Relaxed structures: Pm-3m KMgF3(100) on Aem2 Bi2TeO5(100)

3 cells of KMgF3(100) on 1 of Bi2TeO5(100), with [011] along [001]; the film is strained by −1.6% and −1.9% in the plane and +1.3% along its normal. The learned potential PET-MAD placed the film on the substrate, for up to three pairs of terminations. DFT then relaxed up to 6 Å on each side of the interface, with the rest of the substrate held and the rest of the film rigid, and the same atoms of each slab alone.

The interface (16 Bi, 45 F, 15 K, 15 Mg, 40 O and 8 Te atoms), relaxed in r2SCAN+rVV10:
139
Lattice="5.4944 0 0 2.7472 8.2197 0 0 0 56" pbc="T T F"
O 1.599 2.393 7.37
O 7.108 5.812 7.373
Bi 5.737 4.11 7.954
Te 2.973 1.324 8.067
Te 2.977 6.899 8.066
O 4.063 2.601 8.909
O 4.079 5.635 8.911
O 2.122 0.672 9.599
O 7.615 7.555 9.592
O 6.392 4.103 9.891
Bi 2.832 4.109 10.931
Bi 5.724 1.394 11.056
Bi 5.723 6.827 11.057
O 1.771 2.643 12.108
O 7.265 5.577 12.108
O 1.351 0 12.317
O 4.098 0 12.317
O 4.518 2.643 12.527
O 4.518 5.577 12.527
Bi 2.979 1.397 13.58
Bi 2.979 6.823 13.58
Bi 5.573 4.11 13.705
O 3.633 4.11 14.726
O 4.872 0.735 15.048
O 4.872 7.485 15.048
O 1.323 2.611 15.729
O 6.817 5.608 15.729
Te 5.772 1.31 16.573
Te 5.772 6.91 16.573
Bi 2.903 4.11 16.655
O 4.426 2.386 17.32
O 4.426 5.833 17.32
O 1.679 2.386 18.835
O 7.174 5.833 18.835
Bi 5.65 4.11 19.5
Te 3.025 1.31 19.582
Te 3.025 6.91 19.582
O 4.07 2.611 20.427
O 4.07 5.608 20.427
O 2.125 0.735 21.107
O 7.62 7.485 21.107
O 6.38 4.11 21.429
Bi 2.825 4.11 22.45
Bi 5.727 1.397 22.576
Bi 5.727 6.823 22.576
O 1.771 2.643 23.629
O 7.265 5.577 23.629
O 1.351 0 23.838
O 4.098 0 23.838
O 4.436 5.532 23.918
O 4.495 2.661 24.035
Bi 2.944 6.837 25.046
Bi 3.004 1.46 25.062
Bi 5.453 4.231 25.27
O 3.464 4.09 26.144
O 5.164 0.785 26.331
O 5.481 6.615 26.274
O 1.264 2.721 27.321
Te 5.665 1.341 28.029
Te 5.56 6.76 28.147
Bi 2.885 4.045 28.161
O 3.94 2.071 28.451
O 5.96 4.953 28.496
O 3.708 6.722 28.466
F 1.96 3.034 30.352
F 2.043 0.356 30.473
F 4.785 0.312 30.554
Mg 3.434 1.709 30.567
Mg 6.122 4.493 30.619
F 2.106 5.748 30.642
Mg 3.42 7.158 30.583
F 4.735 3.156 30.729
F 4.857 5.904 30.832
K 0.663 1.716 32.575
F 3.363 1.719 32.569
F 6.247 4.409 32.616
K 3.431 4.481 32.636
K 6.186 7.219 32.617
F 3.398 7.261 32.606
F 2.053 0.357 34.615
F 4.796 0.369 34.607
Mg 3.419 1.728 34.604
F 2.054 3.093 34.632
F 4.795 3.095 34.592
Mg 6.178 4.462 34.608
F 2.052 5.842 34.618
F 4.801 5.837 34.589
Mg 3.424 7.215 34.605
K 0.677 1.728 36.613
F 3.425 1.728 36.613
K 3.425 4.468 36.613
F 6.172 4.468 36.613
F 3.425 7.208 36.613
K 6.172 7.208 36.613
F 2.051 0.359 38.614
F 4.798 0.359 38.614
Mg 3.425 1.728 38.614
F 2.051 3.099 38.614
F 4.798 3.099 38.614
Mg 6.172 4.468 38.614
F 2.051 5.838 38.614
F 4.798 5.838 38.614
Mg 3.425 7.208 38.614
K 0.677 1.728 40.614
F 3.425 1.728 40.614
K 3.425 4.468 40.614
F 6.172 4.468 40.614
F 3.425 7.208 40.614
K 6.172 7.208 40.614
F 2.051 0.359 42.615
F 4.798 0.359 42.615
Mg 3.425 1.728 42.615
F 2.051 3.099 42.615
F 4.798 3.099 42.615
Mg 6.172 4.468 42.615
F 2.051 5.838 42.615
F 4.798 5.838 42.615
Mg 3.425 7.208 42.615
K 0.673 1.725 44.614
F 3.423 1.729 44.619
K 3.421 4.465 44.614
F 6.171 4.469 44.619
F 3.423 7.209 44.619
K 6.168 7.205 44.614
F 2.05 0.359 46.617
F 4.798 0.359 46.619
Mg 3.424 1.729 46.63
F 2.05 3.099 46.619
F 4.798 3.099 46.617
Mg 6.171 4.469 46.63
F 2.05 5.839 46.617
F 4.798 5.839 46.619
Mg 3.424 7.209 46.63
K 0.678 1.731 48.582
F 3.423 1.731 48.633
K 3.425 4.471 48.582
F 6.171 4.471 48.633
F 3.423 7.211 48.633
K 6.173 7.211 48.582

The strained slab of Pm-3m KMgF3(100) alone (45 F, 15 K and 15 Mg atoms), relaxed in r2SCAN+rVV10:
75
Lattice="5.4944 0 0 2.7472 8.2197 0 0 0 32" pbc="T T F"
F 2.051 0.363 6.955
F 4.799 0.361 6.952
F 2.052 3.102 6.954
F 4.8 3.102 6.955
F 2.051 5.843 6.955
F 4.797 5.84 6.953
Mg 3.427 1.732 7.074
Mg 6.174 4.473 7.074
Mg 3.426 7.212 7.074
K 0.681 1.733 8.97
F 3.426 1.732 9.029
K 3.428 4.473 8.972
F 6.172 4.472 9.028
F 3.425 7.211 9.027
K 6.173 7.211 8.972
F 2.052 0.361 11.019
F 4.799 0.36 11.019
Mg 3.427 1.731 11.03
F 2.052 3.1 11.02
F 4.8 3.101 11.022
Mg 6.174 4.471 11.03
F 2.052 5.841 11.02
F 4.8 5.84 11.02
Mg 3.427 7.211 11.029
K 0.679 1.731 13.028
F 3.426 1.731 13.028
K 3.426 4.471 13.028
F 6.173 4.471 13.028
F 3.426 7.211 13.028
K 6.173 7.211 13.028
F 2.052 0.361 15.028
F 4.8 0.361 15.028
Mg 3.426 1.731 15.028
F 2.052 3.101 15.028
F 4.8 3.101 15.028
Mg 6.173 4.471 15.028
F 2.052 5.841 15.028
F 4.8 5.841 15.028
Mg 3.426 7.211 15.028
K 0.679 1.731 17.029
F 3.426 1.731 17.029
K 3.426 4.471 17.029
F 6.173 4.471 17.029
F 3.426 7.211 17.029
K 6.173 7.211 17.029
F 2.052 0.361 19.03
F 4.8 0.361 19.03
Mg 3.426 1.731 19.03
F 2.052 3.101 19.03
F 4.8 3.101 19.03
Mg 6.173 4.471 19.03
F 2.052 5.841 19.03
F 4.8 5.841 19.03
Mg 3.426 7.211 19.03
K 0.675 1.728 21.029
F 3.425 1.732 21.034
K 3.422 4.468 21.029
F 6.172 4.472 21.034
F 3.425 7.212 21.034
K 6.169 7.208 21.029
F 2.052 0.362 23.032
F 4.799 0.362 23.034
Mg 3.425 1.732 23.045
F 2.052 3.102 23.034
F 4.799 3.102 23.032
Mg 6.172 4.472 23.045
F 2.052 5.842 23.032
F 4.799 5.842 23.034
Mg 3.425 7.212 23.045
K 0.679 1.734 24.997
F 3.425 1.734 25.048
K 3.427 4.474 24.997
F 6.172 4.473 25.048
F 3.425 7.213 25.048
K 6.174 7.214 24.997

The interface (16 Bi, 45 F, 15 K, 15 Mg, 40 O and 8 Te atoms), relaxed in r2SCAN+rVV10:
139
Lattice="5.4944 0 0 2.7472 8.2197 0 0 0 56" pbc="T T F"
O 1.599 2.393 7.109
O 7.108 5.812 7.111
Bi 5.737 4.11 7.692
Te 2.973 1.324 7.805
Te 2.977 6.899 7.804
O 4.063 2.601 8.647
O 4.079 5.635 8.649
O 2.122 0.672 9.337
O 7.615 7.555 9.331
O 6.392 4.103 9.629
Bi 2.832 4.109 10.669
Bi 5.724 1.394 10.794
Bi 5.723 6.827 10.795
O 1.771 2.643 11.846
O 7.265 5.577 11.846
O 1.351 0 12.055
O 4.098 0 12.055
O 4.518 2.643 12.265
O 4.518 5.577 12.265
Bi 2.979 1.397 13.318
Bi 2.979 6.823 13.318
Bi 5.573 4.11 13.443
O 3.633 4.11 14.464
O 4.872 0.735 14.787
O 4.872 7.485 14.787
O 1.323 2.611 15.467
O 6.817 5.608 15.467
Te 5.772 1.31 16.311
Te 5.772 6.91 16.311
Bi 2.903 4.11 16.393
O 4.426 2.386 17.058
O 4.426 5.833 17.058
O 1.679 2.386 18.573
O 7.174 5.833 18.573
Bi 5.65 4.11 19.238
Te 3.025 1.31 19.321
Te 3.025 6.91 19.321
O 4.07 2.611 20.165
O 4.07 5.608 20.165
O 2.125 0.735 20.845
O 7.62 7.485 20.845
O 6.38 4.11 21.167
Bi 2.825 4.11 22.188
Bi 5.727 1.397 22.314
Bi 5.727 6.823 22.314
O 1.771 2.643 23.367
O 7.265 5.577 23.367
O 1.351 0 23.576
O 4.098 0 23.576
O 4.526 2.654 23.792
O 4.524 5.565 23.785
Bi 2.981 1.392 24.836
Bi 2.982 6.824 24.838
Bi 5.562 4.112 24.972
O 3.653 4.122 26.004
O 4.915 0.752 26.245
O 4.916 7.466 26.239
O 1.39 2.559 27.103
O 6.907 5.695 27.108
Te 5.739 1.279 27.835
Te 5.745 6.962 27.833
Bi 3.018 4.122 27.962
O 4.41 2.399 28.527
O 4.436 5.823 28.536
F 0.64 1.398 30.779
F 3.192 4.149 30.794
K 5.925 4.153 30.764
F 6.134 6.907 30.779
K 3.335 1.421 30.873
K 3.338 6.878 30.866
F 1.944 0.034 32.81
F 4.692 0.052 32.81
Mg 0.575 1.415 32.786
F 1.934 2.78 32.834
F 4.684 2.789 32.767
Mg 3.29 4.153 32.793
F 1.934 5.526 32.831
F 4.683 5.518 32.765
Mg 6.069 6.891 32.787
F 0.558 1.416 34.802
K 3.314 1.413 34.812
F 3.325 4.155 34.802
K 6.057 4.154 34.807
K 3.313 6.897 34.812
F 6.053 6.892 34.802
F 1.939 0.045 36.81
F 4.686 0.045 36.81
Mg 0.565 1.415 36.81
F 1.939 2.785 36.81
F 4.686 2.785 36.81
Mg 3.312 4.155 36.81
F 1.938 5.525 36.81
F 4.686 5.525 36.81
Mg 6.059 6.895 36.81
F 0.565 1.415 38.81
K 3.312 1.415 38.81
F 3.312 4.155 38.81
K 6.059 4.155 38.81
K 3.312 6.895 38.81
F 6.059 6.895 38.81
F 1.939 0.045 40.811
F 4.686 0.045 40.811
Mg 0.565 1.415 40.811
F 1.939 2.785 40.811
F 4.686 2.785 40.811
Mg 3.312 4.155 40.811
F 1.938 5.525 40.811
F 4.686 5.525 40.811
Mg 6.059 6.895 40.811
F 0.565 1.415 42.811
K 3.312 1.415 42.811
F 3.312 4.155 42.811
K 6.059 4.155 42.811
K 3.312 6.895 42.811
F 6.059 6.895 42.811
F 1.938 0.043 44.82
F 4.686 0.046 44.818
Mg 0.567 1.415 44.809
F 1.938 2.786 44.818
F 4.685 2.783 44.82
Mg 3.314 4.155 44.809
F 1.938 5.523 44.82
F 4.686 5.526 44.818
Mg 6.061 6.895 44.809
F 0.564 1.416 46.81
F 3.311 4.156 46.81
F 6.058 6.896 46.81
K 3.312 1.416 46.866
K 6.059 4.156 46.866
K 3.312 6.896 46.866
Mg 0.563 1.416 48.764
Mg 3.31 4.156 48.764
Mg 6.057 6.896 48.764
F 1.935 0.045 48.885
F 4.683 0.046 48.883
F 1.936 2.786 48.883
F 4.683 2.785 48.885
F 1.935 5.525 48.885
F 4.683 5.526 48.883

The strained slab of Pm-3m KMgF3(100) alone (45 F, 15 K and 15 Mg atoms), relaxed in r2SCAN+rVV10:
75
Lattice="5.4944 0 0 2.7472 8.2197 0 0 0 32" pbc="T T F"
F 0.565 1.421 6.954
K 3.314 1.421 7.009
F 3.313 4.161 6.954
K 6.061 4.161 7.009
K 3.314 6.901 7.009
F 6.06 6.901 6.954
Mg 0.566 1.421 8.947
Mg 3.313 4.16 8.947
Mg 6.06 6.9 8.947
F 1.939 0.051 8.966
F 4.687 0.051 8.967
F 1.939 2.791 8.967
F 4.687 2.79 8.966
F 1.939 5.53 8.966
F 4.687 5.53 8.967
F 0.566 1.42 10.964
K 3.314 1.421 10.972
F 3.313 4.16 10.964
K 6.061 4.16 10.972
K 3.313 6.9 10.972
F 6.061 6.9 10.964
F 1.94 0.05 12.971
F 4.687 0.05 12.971
Mg 0.566 1.42 12.971
F 1.94 2.79 12.971
F 4.687 2.79 12.971
Mg 3.314 4.16 12.971
F 1.94 5.53 12.971
F 4.687 5.53 12.971
Mg 6.061 6.9 12.971
F 0.566 1.42 14.972
K 3.314 1.42 14.972
F 3.314 4.16 14.972
K 6.061 4.16 14.972
K 3.314 6.9 14.972
F 6.061 6.9 14.972
F 1.94 0.05 16.972
F 4.687 0.05 16.972
Mg 0.566 1.42 16.972
F 1.94 2.79 16.972
F 4.687 2.79 16.972
Mg 3.314 4.16 16.972
F 1.94 5.53 16.972
F 4.687 5.53 16.972
Mg 6.061 6.9 16.972
F 0.566 1.42 18.973
K 3.314 1.42 18.973
F 3.314 4.16 18.973
K 6.061 4.16 18.973
K 3.314 6.9 18.973
F 6.061 6.9 18.973
F 1.94 0.049 20.982
F 4.687 0.051 20.98
Mg 0.568 1.421 20.971
F 1.94 2.791 20.98
F 4.687 2.788 20.982
Mg 3.316 4.16 20.971
F 1.94 5.528 20.982
F 4.687 5.531 20.98
Mg 6.063 6.9 20.971
F 0.566 1.421 22.972
K 3.313 1.421 23.028
F 3.313 4.161 22.972
K 6.061 4.161 23.028
K 3.313 6.901 23.028
F 6.06 6.901 22.972
Mg 0.565 1.421 24.926
Mg 3.312 4.161 24.926
Mg 6.059 6.901 24.926
F 1.937 0.05 25.046
F 4.684 0.051 25.045
F 1.937 2.791 25.045
F 4.684 2.79 25.046
F 1.937 5.53 25.046
F 4.684 5.531 25.045
